Relaxed structures: R3m NiS(10-11) on Pnna BiNbO4(010)

2 cells of NiS(10-11) on 2 of BiNbO4(010), with [01-1-1] along [100]; the film is strained by +4.2% and −2.1% in the plane and −0.7% along its normal. The learned potential PET-MAD placed the film on the substrate, for up to three pairs of terminations. DFT then relaxed up to 6 Å on each side of the interface, with the rest of the substrate held and the rest of the film rigid, and the same atoms of each slab alone.

The interface (16 Bi, 16 Nb, 24 Ni, 64 O and 24 S atoms), relaxed in r2SCAN+rVV10:
144
Lattice="0 5.6805 0 -9.9596 0 0 0 0 48" pbc="T T F"
Bi -6.38 4.158 6.751
Bi -1.4 4.158 6.751
O -5.592 2.336 7.327
O -0.612 2.336 7.327
O -9.667 5.044 7.471
O -4.688 5.044 7.471
O -7.495 0.698 8.53
O -2.515 0.698 8.53
O -7.373 3.715 8.547
O -2.394 3.715 8.547
Nb -6.252 1.892 9.095
Nb -1.273 1.892 9.095
Nb -8.845 4.854 9.21
Nb -3.865 4.854 9.21
O -4.995 0.695 9.879
O -0.015 0.695 9.879
O -9.892 3.488 9.85
O -4.912 3.488 9.85
O -7.07 2.359 10.866
O -2.091 2.359 10.866
O -7.924 5.189 10.966
O -2.944 5.189 10.966
Bi -8.591 1.42 12.06
Bi -3.611 1.42 12.06
Bi -6.349 4.26 12.06
Bi -1.369 4.26 12.06
O -7.052 0.469 13.214
O -2.073 0.469 13.214
O -7.887 3.31 13.214
O -2.907 3.31 13.214
O -9.935 2.041 14.308
O -4.955 2.041 14.308
O -5.005 4.881 14.308
O -0.025 4.881 14.308
Nb -6.225 0.859 14.978
Nb -1.245 0.859 14.978
Nb -8.715 3.699 14.978
Nb -3.735 3.699 14.978
O -7.495 2.041 15.648
O -2.515 2.041 15.648
O -7.445 4.881 15.648
O -2.465 4.881 15.648
O -5.397 0.469 16.742
O -0.417 0.469 16.742
O -9.542 3.31 16.742
O -4.563 3.31 16.742
Bi -8.839 1.42 17.896
Bi -3.859 1.42 17.896
Bi -6.101 4.26 17.896
Bi -1.121 4.26 17.896
O -5.397 2.371 19.05
O -0.417 2.371 19.05
O -9.542 5.211 19.05
O -4.563 5.211 19.05
O -7.495 0.799 20.144
O -2.515 0.799 20.144
O -7.445 3.639 20.144
O -2.465 3.639 20.144
Nb -6.225 1.981 20.814
Nb -1.245 1.981 20.814
Nb -8.715 4.821 20.814
Nb -3.735 4.821 20.814
O -9.935 0.799 21.484
O -4.955 0.799 21.484
O -5.005 3.639 21.484
O -0.025 3.639 21.484
O -7.052 2.371 22.578
O -2.073 2.371 22.578
O -7.887 5.211 22.578
O -2.907 5.211 22.578
Bi -8.591 1.42 23.732
Bi -3.611 1.42 23.732
Bi -6.349 4.26 23.732
Bi -1.369 4.26 23.732
O -6.993 0.483 24.829
O -2.06 0.478 24.823
O -7.888 3.345 24.913
O -2.908 3.369 24.981
O -9.894 2.002 25.934
O -0.173 4.758 25.933
O -4.868 1.953 26.017
O -5.195 4.662 26.112
Nb -6.116 0.731 26.625
Nb -1.098 0.74 26.56
Nb -8.716 3.706 26.733
Nb -3.729 3.626 26.762
O -2.474 1.996 27.242
O -7.415 2.08 27.197
O -2.714 5.067 27.34
O -7.716 5.149 27.363
O -0.377 0.441 28.294
O -5.381 0.53 28.367
O -9.373 3.144 28.397
O -4.211 3.143 28.706
Bi -3.428 1.043 28.941
Bi -8.525 1.247 28.929
Ni -4.677 3.782 30.466
S -6.538 4.753 30.645
S -1.289 1.923 30.942
Ni -9.476 0.857 31.527
Ni -6.715 0.74 32.015
S -5.032 2.175 32.015
Ni -8.016 4.29 32.147
S -3.516 4.849 32.077
Ni -3.053 1.349 32.203
Ni -1.832 3.519 32.334
S -8.221 2.159 32.547
S -0.104 4.821 32.582
S -6.62 4.961 33.686
S -1.728 1.956 33.824
Ni -4.71 3.764 33.751
Ni -9.747 0.916 34.106
Ni -8.522 4.517 34.828
Ni -7.249 1.038 34.857
Ni -3.583 1.609 34.92
Ni -2.286 3.796 34.923
S -5.553 2.414 35.397
S -3.94 5.143 35.421
S -8.845 2.332 35.586
S -0.535 5.115 35.623
S -2.468 2.459 36.606
S -7.448 5.299 36.606
Ni -0.571 1.376 36.896
Ni -5.551 4.216 36.896
Ni -8.176 1.504 37.77
Ni -4.487 2.13 37.768
Ni -3.197 4.345 37.77
Ni -9.467 4.97 37.768
S -1.475 0.06 38.458
S -9.832 2.807 38.457
S -6.455 2.9 38.458
S -4.852 5.647 38.457
S -8.325 0.106 39.621
S -3.346 2.946 39.621
Ni -1.417 1.86 39.956
Ni -6.397 4.701 39.956
Ni -8.888 2.128 40.362
Ni -5.392 2.424 40.366
Ni -3.909 4.968 40.362
Ni -0.412 5.264 40.366
S -2.196 0.232 41.334
S -7.175 3.072 41.334
S -5.364 0.481 41.351
S -0.384 3.322 41.351

The strained slab of R3m NiS(10-11) alone (24 Ni and 24 S atoms), relaxed in r2SCAN+rVV10:
48
Lattice="0 5.6805 0 -9.9596 0 0 0 0 24" pbc="T T F"
S -1.029 1.673 6.764
S -6.009 4.513 6.764
Ni -9.227 0.672 7.432
Ni -4.247 3.513 7.432
Ni -6.521 0.545 7.989
Ni -2.787 1.276 7.968
Ni -1.541 3.385 7.989
Ni -7.767 4.116 7.968
S -4.819 1.812 8.492
S -8.018 2.016 8.461
S -9.799 4.653 8.492
S -3.038 4.856 8.461
S -1.719 2.049 9.719
S -6.698 4.89 9.719
Ni -9.776 0.951 9.989
Ni -4.796 3.791 9.988
Ni -3.681 1.688 10.749
Ni -8.661 4.528 10.749
Ni -7.364 1.066 10.755
Ni -2.384 3.906 10.755
S -8.949 2.39 11.493
S -5.633 2.374 11.507
S -3.97 5.23 11.493
S -0.653 5.214 11.507
S -2.609 2.552 12.517
S -7.589 5.392 12.517
Ni -0.712 1.469 12.807
Ni -5.692 4.309 12.807
Ni -8.318 1.597 13.681
Ni -4.628 2.223 13.679
Ni -3.338 4.438 13.681
Ni -9.608 5.063 13.679
S -4.993 0.059 14.368
S -1.616 0.153 14.369
S -0.014 2.9 14.368
S -6.596 2.993 14.369
S -8.466 0.198 15.532
S -3.487 3.039 15.532
Ni -1.558 1.953 15.867
Ni -6.538 4.793 15.867
Ni -9.03 2.22 16.273
Ni -5.533 2.517 16.277
Ni -4.05 5.061 16.273
Ni -0.553 5.357 16.277
S -2.337 0.325 17.245
S -7.316 3.165 17.245
S -5.505 0.574 17.262
S -0.525 3.415 17.262
